Relaxed structures: amorphous Sn49Si28In23 oxide

A learned potential made each cell by melting and quenching, and DFT then relaxed it at 0 K.

A cell of the glass, with its volume free (In8O66Si10Sn17), relaxed in r2SCAN+rVV10:
101
Lattice="11.0106 0 0 0 11.0106 0 0 0 11.0106" pbc="T T T"
In 7.074 3.962 0.149
In 10.931 10.115 0.062
Sn 1.331 6.709 0.233
O 8.835 7.836 0.195
O 2.818 8.064 0.648
Sn 5.924 0.598 0.722
O 1.637 10.972 0.8
O 10.148 0.919 1.145
O 2.378 5.226 1.139
O 6.245 7.436 1.1
O 2.716 2.677 1.279
O 7.922 2.312 1.445
Sn 0.964 1.718 1.474
O 8.504 4.985 1.519
O 4.728 10.06 1.495
Si 9.569 7.941 1.613
O 5.843 4.665 1.811
O 0.037 7.214 1.825
O 9.892 9.538 1.8
In 4.425 8.091 1.96
O 5.092 1.625 2.244
O 0.219 3.52 2.222
Sn 7.151 6.143 2.409
O 7.064 10.971 2.453
Sn 9.157 3.403 2.715
Sn 9.034 0.154 2.793
Sn 2.172 3.993 2.812
O 8.739 7.377 2.893
Sn 5.529 3.275 3.294
O 1.754 1.768 3.409
O 4.276 6.783 3.479
Sn 5.444 0.079 3.725
O 9.588 1.741 3.762
O 7.423 3.579 3.89
O 3.801 4 3.885
O 1.705 5.688 3.898
In 10.666 6.496 3.886
O 6.172 8.892 3.972
O 3.56 10.738 4.03
O 9.633 4.774 4.197
O 6.827 6.021 4.35
O 8.928 9.88 4.275
O 1.032 10.443 4.271
Si 2.227 0.574 4.419
Si 2.968 6.626 4.43
O 2.334 8.119 4.424
O 5.638 1.857 4.788
Si 7.526 9.392 4.853
Si 1.149 9.032 5.084
O 10.877 8.053 5.16
O 6.741 10.743 5.391
Sn 8.008 4.739 5.52
In 5.7 7.324 5.552
O 2.456 1.255 5.877
O 3.708 6.258 5.855
O 7.741 8.202 5.904
Sn 6.928 1.462 6.406
O 9.511 5.758 6.579
O 1.624 9.515 6.559
O 7.781 3.19 6.708
O 1.344 5.293 6.692
O 6.708 5.762 6.819
O 5.005 8.649 6.971
O 10.998 1.015 7.387
Si 10.92 5.491 7.427
O 8.352 0.483 7.492
In 8.938 7.731 7.501
O 5.405 1.166 7.588
Sn 1.912 0.916 7.697
Sn 3.087 5.566 7.675
O 4.72 4.196 7.757
O 10.171 9.473 7.765
Si 9.815 0.068 7.943
O 10.943 6.999 8.092
Si 5.967 5.251 8.176
O 2.879 7.71 8.315
Sn 1.08 8.676 8.26
O 10.712 4.258 8.427
Si 4.53 8.1 8.379
O 4.905 6.484 8.541
O 2.798 2.364 8.749
O 7.37 7.848 8.763
O 1.991 10.401 9.023
Sn 4.861 2.23 9.084
O 6.932 4.879 9.353
O 2.277 5.415 9.5
O 9.913 0.163 9.599
O 4.944 8.849 9.773
Si 10.587 4.077 10.044
O 0.63 8.371 10.221
O 6.635 2.01 10.266
O 9.158 3.403 10.324
O 4.405 0.705 10.394
O 4.602 3.67 10.426
O 0.732 2.962 10.532
Sn 7.032 8.516 10.528
In 8.646 1.428 10.583
Sn 2.649 3.775 10.603
O 10.84 5.499 10.741
In 3.263 10.034 10.809
O 7.358 10.464 10.842

A cell of the glass, with its volume free (In8O66Si10Sn17), relaxed in r2SCAN+rVV10:
101
Lattice="10.9652 0 0 0 10.9652 0 0 0 10.9652" pbc="T T T"
O 6.282 8.606 0.45
O 5.262 6.182 0.503
O 3.624 8.342 0.576
O 8.382 10.072 0.671
In 10.361 2.524 0.816
O 8.65 6.472 0.899
O 0.096 0.514 0.986
O 8.61 3.682 0.999
Si 5.016 7.744 1.039
In 1.646 8.302 1.037
O 3.228 0.587 1.115
O 2.14 5.118 1.066
O 6.106 0.476 1.264
O 4.528 2.974 1.311
O 10.59 8.45 1.398
O 1 2.754 2.21
Sn 1.552 0.793 2.343
Sn 4.713 1.313 2.435
Sn 7.525 10.609 2.449
Sn 8.683 4.968 2.539
O 10.636 5.424 2.508
O 8.691 1.279 2.56
Sn 4.984 4.349 2.598
O 5.158 7.718 2.655
O 1.742 9.786 2.693
Sn 1.569 4.835 2.934
O 6.661 5.344 2.861
O 1.8 7.061 2.904
In 10.271 7.506 3.116
O 7.939 8.942 3.39
O 3.448 4.873 3.611
O 3.026 1.053 3.738
O 5.646 2.719 3.715
Sn 6.798 7.307 3.666
O 5.921 0.128 3.794
O 8.619 6.487 3.93
Si 9.083 1.946 3.977
O 8.826 3.579 4.053
Sn 2.123 8.54 4.193
O 10.571 1.451 4.414
O 0.981 4.288 4.722
O 0.347 7.882 4.936
O 3.883 8.94 4.998
O 8.067 1.486 5.174
Sn 6.06 1.501 5.337
O 5.87 7.108 5.359
O 1.432 10.102 5.474
Sn 2.817 0.531 5.758
O 9.583 10.305 5.815
Si 4.57 7.808 5.986
O 4.296 1.702 6.117
Si 0.328 4.464 6.132
In 8.282 3.779 6.35
O 10.27 5.727 6.254
O 3.322 6.805 6.319
Sn 10.512 1.095 6.435
O 10.28 3.195 6.545
Sn 0.011 9.003 6.559
O 1.47 1.697 6.674
O 6.528 2.86 6.825
O 9.122 8.04 6.931
O 7.8 5.634 7.013
O 6.123 10.859 6.989
Si 9.151 6.442 7.195
In 8.065 9.999 7.236
O 1.439 4.602 7.303
O 5.095 8.557 7.328
O 3.341 10.56 7.491
O 8.799 1.148 7.62
O 4.001 3.867 7.576
Si 4.858 10.082 7.767
Sn 3.165 5.624 7.877
O 0.9 7.795 7.918
O 10.922 10.564 7.967
In 2.231 2.789 8.353
Sn 5.486 2.921 8.544
O 8.643 3.526 8.76
O 9.809 6.324 8.768
O 4.625 6.451 8.912
Si 8.484 1.948 8.995
O 7.672 9.422 9.146
Si 0.016 7.431 9.211
O 3.98 1.863 9.293
O 6.922 1.612 9.402
O 4.835 10.253 9.422
O 2.413 4.652 9.551
O 1.424 1.339 9.667
O 7.262 6.596 9.703
O 6.106 4.331 9.778
O 10.132 8.681 9.833
Si 5.765 5.921 9.91
Sn 10.951 10.762 10.012
Sn 3.105 0.213 10.092
O 9.513 1.336 10.102
In 8.699 4.989 10.249
O 0.943 6.702 10.334
O 1.704 9.729 10.301
In 6.636 10.684 10.412
O 10.917 4.23 10.563
Si 1.324 5.096 10.675
Sn 8.25 8.188 10.821

A cell of the glass, with its volume free (In8O64Si9Sn17), relaxed in r2SCAN+rVV10:
98
Lattice="10.8639 0 0 0 10.8639 0 0 0 10.8639" pbc="T T T"
O 10.436 2.531 0.107
O 5.151 0.57 0.24
Sn 7.103 0.675 0.162
Si 3.878 1.561 0.178
O 8.775 7.192 0.275
O 0.317 8.313 0.304
Sn 1.578 9.975 0.339
O 2.415 4.774 0.5
Sn 0.97 6.365 0.569
O 10.497 10.747 0.566
Sn 9.358 8.958 0.908
O 7.488 9.626 1.046
Si 10.046 1.355 1.192
O 8.214 4.072 1.252
O 2.518 7.388 1.276
In 1.34 3.249 1.365
Sn 4.444 6.491 1.384
O 8.476 1.274 1.465
O 3.435 2.315 1.567
O 4.582 8.657 1.711
O 6.435 6.936 1.807
O 0.113 5.029 1.93
O 5.112 4.604 2
O 0.213 1.726 2.412
Sn 7.116 5.132 2.413
O 1.808 9.907 2.361
Sn 6.375 8.896 2.597
O 9.766 8.964 2.813
O 6.086 10.834 2.828
Sn 3.088 8.469 3.059
Sn 4.053 3.244 3.28
O 2.017 3.634 3.345
O 3.588 6.443 3.256
Si 10.382 5.269 3.43
O 5.867 2.467 3.455
O 8.824 5.838 3.458
Si 6.244 1.007 4.02
O 0.468 6.447 3.957
Sn 0.23 9.614 4.033
O 6.444 5.685 4.247
O 7.461 8.653 4.22
O 10.32 3.864 4.315
Sn 0.939 2.263 4.398
O 4.618 8.453 4.467
O 3.121 1.711 4.567
O 1.885 8.612 4.635
O 7.713 1.118 4.712
O 0.345 0.451 4.915
O 4.293 4.251 5.008
Sn 4.608 6.254 4.971
Sn 7.726 6.992 5.147
O 5.307 0.498 5.272
O 10.392 8.455 5.65
Sn 1.124 7.031 5.717
Si 3.874 1.043 5.884
O 2.901 6.15 6.085
Si 7.946 1.773 6.167
O 9.54 2.008 6.257
O 1.304 2.698 6.324
In 9.37 4.21 6.329
O 5.892 7.124 6.334
O 7.323 3.268 6.475
O 0.348 5.386 6.539
In 4.646 9.168 6.466
O 3.161 10.613 6.483
In 2.991 3.968 6.612
O 8.6 6.082 6.552
O 4.246 2.204 6.994
O 8.381 9.529 7.108
O 7.242 0.983 7.412
O 1.307 8.142 7.526
Sn 10.238 9.05 7.589
In 0.129 1.715 7.749
O 3.891 7.788 7.994
O 5.798 9.831 7.98
O 4.871 4.688 8.087
Si 7.312 10.284 8.058
In 5.966 2.804 8.162
O 9.959 3.507 8.409
In 5.67 6.673 8.424
O 0.07 10.689 8.44
O 2.103 3.994 8.519
In 0.437 5.331 8.523
O 9.831 7.414 8.718
Si 2.46 7.972 8.71
O 7.196 7.792 9.074
O 8.006 5.367 9.326
O 1.987 6.578 9.476
O 7.953 10.545 9.536
Si 8.465 6.933 9.552
Sn 3.56 4.573 9.71
O 2.538 9.216 9.701
O 7.315 2.481 9.869
O 4.319 2.719 9.947
Sn 8.912 3.833 10.256
O 4.725 6.083 10.333
O 10.548 5.247 10.374
O 2.425 0.868 10.713

A cell of the glass, with its volume free (In8O66Si10Sn17), relaxed in r2SCAN+rVV10:
101
Lattice="10.9356 0 0 0 10.9356 0 0 0 10.9356" pbc="T T T"
In 2.264 7.472 0.207
O 8.414 3.894 0.311
O 10.433 6.413 0.516
Sn 10.848 10.339 0.497
O 1.224 0.974 0.632
O 7.293 0.677 0.739
O 2.302 5.489 0.668
O 4.346 7.552 0.712
O 3.756 0.721 0.9
O 5.341 2.933 0.969
O 6.876 7.464 1.018
O 1.588 9.181 1.13
Sn 0.486 4.79 1.268
O 9.375 9.164 1.31
In 3.573 4 1.442
Sn 8.86 7.183 1.412
Sn 5.659 0.999 1.685
Si 8.61 3.808 1.913
O 10.149 3.295 2.093
O 1.695 3.324 2.189
O 5.192 10.032 2.156
In 2.943 10.183 2.308
O 10.59 0.111 2.383
O 8.439 5.338 2.45
Sn 5.398 8.056 2.442
O 7.752 2.753 2.762
O 0.368 5.824 3.031
Sn 0.429 1.89 3.076
O 8.815 7.751 3.337
O 2.349 1.019 3.443
O 3.594 8.528 3.429
Sn 9.331 9.788 3.427
O 5.744 1.56 3.54
O 5.651 4.075 3.649
O 3.262 5.088 3.579
O 7.564 10.455 3.735
O 6.054 6.888 3.93
Si 6.739 2.895 4.051
Si 4.339 4.357 4.548
Sn 1.23 5.012 4.546
In 8.487 6.081 4.51
O 10.36 0.948 4.625
Si 3.057 1.475 4.847
O 0.66 3.117 4.768
O 1.548 9.663 4.786
O 3.732 2.913 4.92
O 7.849 4.095 4.961
In 6.331 0.021 5.249
O 4.16 0.307 5.168
O 9.926 9.111 5.205
Sn 3.419 9.276 5.379
O 6.757 2.089 5.57
O 5.438 9.059 5.564
O 10.298 5.614 5.71
O 4.917 5.044 5.928
Sn 5.493 7.081 5.906
Si 0.381 9.425 5.896
O 3.435 7.387 6.018
O 2.164 1.38 6.19
O 2.176 5.119 6.222
Sn 0.128 1.68 6.331
O 7.418 6.565 6.4
Sn 7.884 3.272 6.797
O 0.945 8.269 6.938
O 0.307 10.638 7.041
O 9.245 1.914 7.224
O 3.162 9.947 7.3
Si 10.14 5.699 7.354
Sn 2.172 6.716 7.477
O 7.338 8.864 7.465
O 5.869 0.153 7.566
In 3.872 0.959 7.653
O 9.521 7.164 7.683
Si 7.934 7.384 7.784
O 9.169 4.485 7.899
O 3.694 3.008 8.027
Sn 4.77 4.754 8.039
O 5.168 6.74 7.951
O 0.642 2.503 8.142
O 6.493 3.81 8.105
O 0.58 5.585 8.195
Sn 1.576 9.724 8.499
Si 6.53 9.879 8.47
O 3.015 5.398 8.808
Sn 1.862 3.796 8.995
O 2.408 7.949 9.127
O 7.534 6.909 9.278
O 2.636 0.452 9.386
In 9.796 2.817 9.366
O 5.481 9.122 9.44
O 7.763 10.399 9.379
O 7.728 2.091 9.461
O 0.088 9.474 9.697
O 5.288 5.21 10.144
Sn 5.732 7.238 10.105
Si 8.08 0.724 10.292
In 6.599 3.637 10.345
O 0.344 3.865 10.373
O 9.678 0.903 10.539
O 2.881 2.849 10.541
Si 2.6 1.27 10.813

A cell of the glass, with its volume free (In8O66Si10Sn17), relaxed in r2SCAN+rVV10:
101
Lattice="10.9042 0 0 0 10.9042 0 0 0 10.9042" pbc="T T T"
Sn 8.492 6.913 0.137
O 4.902 10.186 0.055
In 0.943 4.699 0.624
Sn 7.04 1.657 0.801
O 1.237 2.54 0.794
O 7.749 3.463 0.772
Si 10.776 1.619 0.886
O 1.326 8.715 0.899
O 9.778 5.246 1.051
Sn 2.815 7.326 1.116
O 0.224 0.046 1.211
O 7.279 10.62 1.377
Sn 3.305 2.233 1.457
O 9.413 8.403 1.504
O 3.069 0.314 1.643
Si 8.476 4.515 1.739
O 7.526 5.889 1.717
O 5.285 1.732 1.789
O 2.901 4.116 1.887
O 1.348 6.249 2.099
O 4.314 6.281 2.097
In 5.058 10.175 2.116
O 10.091 2.193 2.242
Sn 1.711 10.078 2.399
O 3.36 8.789 2.553
O 6.397 8.488 2.724
Si 3.88 4.881 2.909
Sn 8.208 9.339 3.018
O 7.522 1.787 3.126
Sn 6.188 6.54 3.081
O 8.742 3.986 3.238
O 5.404 4.348 3.157
In 10.872 7.266 3.25
Si 8.993 2.366 3.412
O 9.445 10.854 3.373
O 3.43 2.22 3.673
O 0.639 9.198 3.802
In 5.627 2.312 3.945
O 5.413 0.143 4.009
O 1.32 0.786 4.133
O 9.025 7.717 4.093
O 3.242 4.898 4.393
O 10.507 5.522 4.44
O 7.224 5.677 4.569
O 4.97 6.824 4.637
Si 2.411 1.808 4.878
O 9.593 2.071 4.939
O 1.758 7.093 4.917
O 7.6 9.803 4.942
Sn 10.625 10.667 4.893
Sn 1.42 5.126 5.109
Si 6.134 10.282 5.263
Sn 3.51 7.793 5.531
O 1.605 3.088 5.574
Sn 8.824 6.123 5.622
O 5.011 9.222 5.81
O 5.852 3.123 5.919
In 5.543 5.214 5.931
O 3.17 1.095 6.078
O 2.613 9.37 6.375
Si 9.339 2.699 6.46
O 9.029 4.24 6.455
O 6.011 0.416 6.556
O 10.621 10.395 6.802
O 0.901 5.143 7.019
O 3.907 6.399 6.967
O 9.786 7.139 7.031
O 8.316 1.671 7.243
O 7.037 6.022 7.153
Sn 4.111 10.652 7.184
O 10.612 2.27 7.411
Sn 6.425 2.11 7.731
Sn 1.229 3.433 7.923
In 1.228 9.246 7.874
O 4.555 1.618 8.28
O 3.242 4.082 8.383
Sn 10.747 6.261 8.494
O 1.618 7.274 8.472
O 6.579 3.816 8.611
O 5.357 9.484 8.56
In 9.802 0.656 8.684
Si 6.819 5.421 8.675
O 2.042 1.931 8.879
Sn 3.506 6.191 8.94
O 3.021 10.182 8.87
Si 3.525 2.582 9.107
O 5.444 5.988 9.333
O 0.309 4.532 9.44
O 0.507 10.34 9.413
O 8.226 5.712 9.466
O 6.935 1.143 9.726
Si 4.196 9.436 9.727
O 8.938 9.929 9.696
O 10.26 7.401 10.114
In 6.939 9.885 10.084
O 3.72 7.965 10.229
O 9.8 1.701 10.533
O 4.008 2.753 10.599
O 2.544 5.797 10.67
O 6.929 7.996 10.809
Sn 10.508 9.331 10.865

A cell of the glass, with its volume free (In8O64Si9Sn17), relaxed in r2SCAN+rVV10:
98
Lattice="10.8137 0 0 0 10.8137 0 0 0 10.8137" pbc="T T T"
O 0.37 3.317 0.034
O 2.751 5.183 0.136
O 7.129 6.347 0.168
In 3.52 0.456 0.314
O 10.299 5.752 0.292
Sn 4.131 3.721 0.519
In 3.272 7.296 0.668
O 7.063 0.981 1.206
O 0.05 8.553 1.22
O 0.684 1.003 1.416
O 2.924 2.454 1.409
In 9.754 3.89 1.439
Sn 6.554 5.631 2.001
O 4.957 7.005 2.048
O 5.234 4.21 2.086
O 1.96 6.873 2.226
O 3.039 0.05 2.271
O 8.237 4.704 2.491
Si 0.554 7.752 2.483
O 9.15 2.044 2.577
O 0.655 3.624 2.844
O 6.038 9.746 2.929
Sn 7.628 0.478 2.973
Sn 1.814 1.823 2.956
O 10.554 6.364 2.973
O 7.34 6.978 3.273
O 8.89 9.885 3.556
Sn 4.433 10.762 3.654
Sn 1.383 5.301 3.77
Sn 5.635 7.935 3.753
O 0.831 8.641 3.828
O 5.965 1.329 3.882
Si 9.598 2.257 4.127
O 3.798 8.818 4.106
O 2.915 4.007 4.164
In 8.932 5.802 4.233
O 3.127 1.266 4.521
O 0.224 1.518 4.507
O 8.358 1.395 4.839
O 9.413 3.69 4.815
O 2.714 6.463 4.936
Si 8.79 9.243 5.032
O 6.24 4.033 5.106
O 9.302 7.719 5.129
O 5.534 6.562 5.235
Sn 4.171 5.042 5.254
Sn 2.151 8.352 5.267
O 7.148 9.152 5.402
O 0.282 5.521 5.458
Sn 6.593 2.13 5.654
O 4.895 10.296 5.78
O 1.904 10.196 6.038
O 9.527 9.91 6.317
O 8.467 5.589 6.358
In 0.137 0.51 6.464
Sn 3.407 0.655 6.501
O 4.775 2.17 6.629
Si 6.31 9.948 6.573
In 10.396 4.1 6.713
Sn 6.597 5.187 6.789
O 6.945 0.574 6.905
O 1.014 7.769 6.944
In 9.815 7.245 7.079
O 1.831 1.731 7.175
O 4.655 5.026 7.172
O 9.83 2.187 7.383
O 7.02 3.153 7.719
O 3.165 8.586 7.821
O 6.109 8.983 7.828
O 4.164 0.332 8.43
O 1.229 3.86 8.376
O 10.194 5.433 8.37
Si 1.656 8.314 8.388
Sn 5.346 2.096 8.649
Si 2.137 2.537 8.563
O 6.994 6.094 8.564
O 3.587 3.102 8.842
O 0.725 9.573 8.848
Sn 8.642 2.305 8.985
O 9.222 7.753 9.034
Sn 4.599 9.152 9.105
O 7.123 1.097 9.436
O 1.626 7.103 9.501
O 1.78 1.466 9.794
Sn 8.795 5.925 9.778
Si 5.937 6.071 9.815
Sn 1.017 5.205 9.888
O 4.825 7.224 9.869
O 9.95 1.118 10.049
O 5.424 4.586 10.04
O 8.515 3.881 10.189
In 10.077 9.273 10.294
O 4.923 1.974 10.637
O 3.143 9.232 10.57
O 5.561 10.147 10.588
Si 7.032 0.01 10.734
Si 0.474 1.692 10.804
O 8.186 9.745 10.764
